Relaxed surfaces of NdH3CSO7 (P41)

Miller indices refer to the conventional cell with roughly a = 7.0 Å, c = 11.7 Å. A slab's termination, or an adsorbate's site, needn't be the most stable one. Unless it was free, the lattice is the bulk crystal's, which may come from another functional.

A (110) slab (12 C, 36 H, 12 Nd, 84 O and 12 S atoms), relaxed in r2SCAN+rVV10 with the first 82 atoms held:
156
Lattice="9.7276 0 0 0 11.5822 0 0 0 31.7296" pbc="T T F"
C 0.279 8.25 12.227
H 6.932 2.592 12.293
O 6.436 1.775 12.47
H 4.423 4.954 12.639
H 0.74 9.165 12.615
O 7.556 10.543 12.624
H 8.909 0.478 12.693
O 7 4.568 12.736
O 0.652 4.914 12.66
O 8.955 7.81 12.781
S 3.109 10.856 12.795
O 4.545 11.254 12.768
H 5.658 2.058 12.992
O 5.528 8.358 13.114
C 8.522 11.145 13.154
C 1.206 5.354 13.712
O 4.199 2.567 13.752
H 4.07 7.849 13.874
O 0.772 2.019 14.085
S 6.619 5.065 14.07
O 5.183 5.463 14.097
O 2.728 10.359 14.13
O 2.172 4.751 14.242
H 0.818 6.27 14.173
H 5.305 10.745 14.227
O 9.076 10.705 14.205
H 8.987 3.374 14.251
O 7.464 6.223 14.411
O 3.291 7.566 14.396
C 9.449 2.459 14.639
H 2.795 8.383 14.573
Nd 7.457 8.661 14.629
O 6.819 3.987 15.041
O 5.827 10.462 15.006
S 4.226 2.169 15.188
O 3.256 1.091 15.388
H 6.004 11.279 15.501
O 5.561 1.673 15.569
O 8.919 1.856 15.605
O 0.978 9.119 15.696
Nd 1.197 11.557 15.704
O 3.886 3.328 16.033
Nd 3.667 5.766 16.026
O 5.673 7.647 16.125
H 8.587 5.488 16.228
O 9.031 7.464 16.161
O 1.608 6.882 16.342
S 0.637 7.96 16.542
O 8.765 4.671 16.724
O 7.773 9.778 16.688
Nd 7.135 2.87 17.1
C 5.143 8.25 17.091
H 2.069 2.592 17.156
O 7.127 0.432 17.319
O 1.573 1.775 17.334
O 5.516 4.914 17.524
H 9.287 4.954 17.503
H 5.604 9.165 17.479
O 2.692 10.543 17.488
H 4.046 0.478 17.557
O 2.136 4.568 17.6
O 4.091 7.81 17.645
O 9.409 11.254 17.632
S 7.973 10.856 17.659
H 0.794 2.058 17.856
O 0.664 8.358 17.978
C 3.658 11.145 18.018
O 9.063 2.567 18.616
C 6.07 5.354 18.576
H 8.934 7.849 18.737
O 5.636 2.019 18.949
S 1.755 5.065 18.934
O 0.319 5.463 18.961
H 5.682 6.27 19.037
O 7.592 10.359 18.993
H 4.124 3.374 19.115
O 7.036 4.751 19.106
H 0.441 10.745 19.091
O 4.212 10.705 19.069
O 8.155 7.566 19.26
H 7.659 8.383 19.437
C 4.585 2.459 19.503
H 4.286 11.161 7.303
O 3.131 9.551 7.75
O 1.823 4.576 7.787
C 3.917 10.474 8.079
H 0.76 10.712 8.811
O 9.01 2.589 8.913
H 7.88 3.99 8.939
H 3.897 3.064 9.138
S 1.608 5.11 9.091
O 5.58 1.913 9.234
O 7.284 4.666 9.343
O 0.199 5.576 9.317
O 2.492 6.316 9.333
O 4.299 10.639 9.276
H 6.432 4.221 9.411
C 4.468 2.287 9.67
O 1.081 10.466 9.686
Nd 2.687 8.53 9.9
S 9.1 2.044 10.249
O 1.916 4.131 10.172
H 1.053 11.313 10.188
O 8.143 0.906 10.423
O 0.728 1.507 10.578
O 3.963 1.781 10.726
Nd 5.985 0.077 10.861
O 5.903 9.244 10.869
Nd 8.589 5.605 11.208
O 4.357 7.434 11.205
O 0.771 7.682 11.216
O 8.812 3.096 11.287
H 3.78 5.36 11.276
O 6.711 7.058 11.411
S 5.639 8.029 11.653
O 2.902 9.768 11.826
O 3.934 4.606 11.862
Nd 2.211 2.841 12.12
O 2.258 0.417 12.458
O 2.606 6.208 19.271
Nd 2.652 8.632 19.61
O 1.962 3.977 19.904
O 0.929 10.397 19.867
S 8.952 2.238 20.077
O 7.881 1.267 20.319
O 5.78 8.887 20.443
O 0.507 1.643 20.524
O 4.093 1.89 20.513
H 1.084 11.151 20.453
Nd 6.002 11.396 20.522
O 8.688 3.453 20.861
Nd 8.606 5.868 20.868
O 0.901 7.572 21.004
O 4.136 7.298 21.151
O 6.448 6.697 21.306
H 3.811 5.522 21.542
S 5.491 7.835 21.48
O 2.948 9.923 21.557
Nd 2.177 2.739 21.83
O 3.783 4.674 22.044
C 0.396 8.078 22.059
H 8.159 10.012 22.319
O 2.372 0.525 22.397
O 7.307 10.457 22.387
O 4.665 11.368 22.413
O 0.565 4.848 22.453
O 9.012 7.705 22.496
H 0.966 8.855 22.591
S 3.256 10.901 22.638
O 5.581 8.38 22.817
H 6.712 9.781 22.791
H 4.103 4.921 22.919
C 0.947 4.683 23.651
O 3.041 10.367 23.943
O 1.732 3.76 23.98
H 0.578 5.37 24.427

A (101) slab (8 C, 24 H, 8 Nd, 56 O and 8 S atoms), relaxed in r2SCAN+rVV10 with the first 40 atoms held:
104
Lattice="6.8785 0 0 0 13.4707 0 0 0 27.9448" pbc="T T F"
O 5.915 4.139 12.199
C 1.05 1.426 12.277
C 0.656 11.536 12.265
Nd 4.427 1.833 12.398
O 0.92 6.526 12.353
O 3.87 10.644 12.429
H 4.096 11.589 12.436
O 3.008 3.834 12.555
O 2.744 8.045 12.686
H 0.055 12.297 12.777
O 5.232 7.019 12.862
H 4.312 7.355 12.851
O 0.964 10.478 12.867
H 1.102 1.906 13.261
C 6.223 4.117 13.416
H 2.783 4.293 13.381
S 1.748 7.174 13.372
H 3.689 10.418 13.364
H 5.708 7.606 13.473
O 4.457 13.153 13.674
H 6.823 4.931 13.839
O 5.871 3.159 14.168
O 2.422 6.128 14.161
O 0.909 7.988 14.271
O 3.194 1.936 14.412
O 5.442 9.121 14.793
O 5.959 11.755 14.889
O 3.195 10.054 14.972
S 5.131 12.961 14.971
O 1.646 12.438 15.078
O 5.969 0.668 15.255
H 1.17 13.256 15.301
Nd 0.76 10.166 15.378
H 2.566 12.589 15.379
O 2.292 3.864 15.544
S 4.229 9.204 15.626
S 2.649 2.44 15.674
O 3.684 7.854 15.787
O 1.436 1.668 16
O 4.135 12.774 16.063
O 4.405 2.778 7.866
H 2.834 2.273 8.094
H 1.419 2.95 8.185
O 1.87 2.1 8.261
O 3.18 5.653 8.293
O 5.535 12.729 9.001
O 3.145 13.343 9.005
S 5.107 3.017 9.103
O 6.294 2.104 9.209
O 5.639 4.386 9.222
S 2.639 6.146 9.523
O 2.467 7.64 9.476
Nd 0.811 0.387 9.565
O 3.827 11.175 9.718
S 4.229 12.608 9.692
O 1.299 5.564 9.821
O 4.226 2.719 10.27
O 4.865 8.529 10.466
O 0.177 8.68 10.517
C 5.914 9.219 10.513
H 5.831 10.311 10.537
O 3.557 5.859 10.695
Nd 6.047 6.143 10.715
Nd 2.524 9.497 10.789
O 1.02 11.752 11.063
O 4.393 13.114 11.076
O 2.09 1.168 11.626
O 6.784 1.117 11.825
H 3.094 4.528 11.861
O 4.776 5.037 16.334
H 5.806 6.792 16.26
C 5.837 5.702 16.37
O 0.086 5.137 16.506
O 3.682 2.265 16.722
Nd 6.108 2.689 16.719
Nd 2.443 5.969 16.671
O 0.923 8.373 16.952
O 4.561 9.783 16.97
O 6.786 11.237 17.696
O 2.103 11.077 17.826
H 2.407 0.657 17.878
Nd 4.402 11.938 18.136
O 5.788 0.575 18.159
C 0.725 8.063 18.175
O 1.006 2.686 18.306
H 4.069 7.966 18.284
C 0.994 11.431 18.307
O 4.039 7.008 18.401
O 2.476 4.591 18.56
O 2.811 0.268 18.674
O 1.227 7.065 18.696
H 0.066 8.722 18.769
O 5.34 3.515 18.886
H 2.908 1.105 19.231
H 3.606 6.824 19.244
H 4.463 3.36 19.293
S 1.786 3.487 19.299
H 0.962 11.913 19.293
C 5.972 0.439 19.408
H 6.008 3.737 19.565
O 2.855 2.613 19.854
H 6.5 1.227 19.96
O 5.564 12.878 20.013
O 0.883 3.999 20.313

A (102) slab (12 C, 36 H, 12 Nd, 84 O and 12 S atoms), relaxed in r2SCAN+rVV10 with the first 83 atoms held:
156
Lattice="6.8785 0 0 0 17.9833 0 0 0 30.674" pbc="T T F"
O 0.92 3.479 11.756
S 5.131 13.957 11.914
C 6.223 0.855 11.968
H 2.566 13.472 12.177
O 3.194 16.45 12.19
O 1.007 8.825 12.252
H 1.17 14.127 12.323
O 5.232 3.777 12.399
O 5.871 17.686 12.362
H 4.312 4.098 12.499
H 6.823 1.484 12.634
O 2.744 4.804 12.57
O 5.969 14.976 12.57
O 4.586 10.298 12.723
S 1.748 3.756 12.932
O 4.135 13.422 12.884
H 5.708 4.131 13.169
O 3.87 7.344 13.181
O 2.422 2.509 13.333
C 0.656 8.24 13.32
O 0.964 7.042 13.54
H 4.096 8.234 13.5
S 2.649 16.511 13.548
O 1.436 15.676 13.602
O 2.108 11.257 13.777
O 6.793 11.395 13.874
O 2.292 17.899 13.894
O 0.909 4.229 14.048
H 3.689 6.822 13.99
H 0.055 8.79 14.054
C 1.05 11.409 14.437
O 3.683 16.006 14.494
Nd 6.119 16.424 14.538
Nd 4.427 11.754 14.685
O 5.442 5.127 14.913
O 4.771 0.791 15.019
H 3.19 14.478 15.115
O 0.085 0.862 15.171
O 4.457 9.303 15.183
C 5.828 1.415 15.281
O 5.915 13.997 15.255
O 3.684 3.604 15.436
O 3.195 5.95 15.39
H 1.102 11.54 15.524
O 3.008 13.592 15.491
H 5.777 2.464 15.595
Nd 2.452 1.6 15.663
S 4.229 4.932 15.727
Nd 0.76 5.922 15.81
O 5.959 7.584 15.87
O 0.92 16.2 16.186
O 1.646 8.167 16.274
S 5.131 8.695 16.344
C 6.223 13.576 16.398
H 2.783 13.754 16.422
H 2.566 8.21 16.607
O 3.194 11.189 16.62
O 1.007 3.563 16.682
H 1.17 8.865 16.753
O 5.871 12.424 16.792
O 5.232 16.499 16.829
H 4.312 16.82 16.929
O 5.969 9.714 17
O 2.744 17.525 17
H 6.823 14.205 17.065
O 4.586 5.036 17.153
O 4.135 8.16 17.314
S 1.748 16.478 17.362
O 3.87 2.082 17.612
H 5.708 16.852 17.599
C 0.656 2.978 17.75
O 2.422 15.23 17.763
H 4.096 2.972 17.93
O 0.964 1.78 17.97
O 1.436 10.414 18.032
S 2.649 11.25 17.978
O 2.108 5.995 18.207
O 6.793 6.133 18.304
O 2.292 12.637 18.324
H 3.689 1.56 18.421
H 0.055 3.528 18.484
O 0.909 16.951 18.478
O 3.683 10.744 18.924
O 3.091 4.109 7.517
S 2.638 4.114 8.875
O 1.291 3.468 9.033
O 2.506 5.497 9.422
O 2.129 16.657 9.455
O 6.746 16.7 9.563
O 3.651 3.38 9.756
C 1.026 16.511 10.047
Nd 6.099 3.716 10.208
Nd 4.437 16.944 10.385
O 5.498 10.362 10.514
H 3.198 1.853 10.562
O 4.854 6 10.654
O 4.465 14.56 10.74
O 5.914 1.301 10.824
O 0.162 6.106 10.755
C 5.902 6.64 10.91
O 3.155 11.114 10.92
O 3.128 0.978 10.999
O 3.731 8.806 10.958
H 1.063 16.186 11.099
Nd 2.502 6.824 11.336
H 5.829 7.677 11.254
S 4.244 10.167 11.279
O 5.971 12.844 11.442
Nd 0.744 11.222 11.6
H 2.847 1.166 11.913
O 1.639 13.406 11.869
C 1.047 6.123 18.874
O 5.312 17.96 19.005
Nd 6.139 11.136 19.117
Nd 4.477 6.552 19.158
O 4.816 13.48 19.517
H 3.052 9.103 19.606
O 0.131 13.562 19.615
O 5.918 8.745 19.675
C 5.878 14.097 19.797
O 3.823 16.249 19.804
O 4.58 4.404 19.863
O 3.169 0.562 20.003
H 1.078 6.208 19.969
Nd 2.505 14.322 20.109
S 4.32 17.616 20.063
O 5.79 2.357 20.164
O 2.978 8.292 20.15
H 5.83 15.114 20.2
Nd 0.503 0.612 20.26
O 1.053 10.909 20.572
C 6.123 8.255 20.84
S 5.234 3.521 20.934
O 1.59 2.65 20.975
H 2.895 8.687 21.043
O 5.693 7.127 21.154
O 1.129 16.047 21.174
H 2.503 2.774 21.325
H 0.986 3.339 21.334
O 5.064 17.639 21.341
O 5.288 11.212 21.385
O 6.344 4.252 21.534
H 6.696 8.844 21.569
H 4.397 10.958 21.725
O 2.296 12.646 21.7
O 4.194 3.1 21.849
S 1.705 11.27 21.874
O 2.812 10.326 22.105
H 5.95 11.206 22.112
O 3.876 14.968 22.14
H 4.349 15.816 22.194
C 1.184 16.593 22.332
O 0.999 17.808 22.507
O 0.701 11.273 22.923
H 4.007 14.473 22.953
H 1.397 15.949 23.198
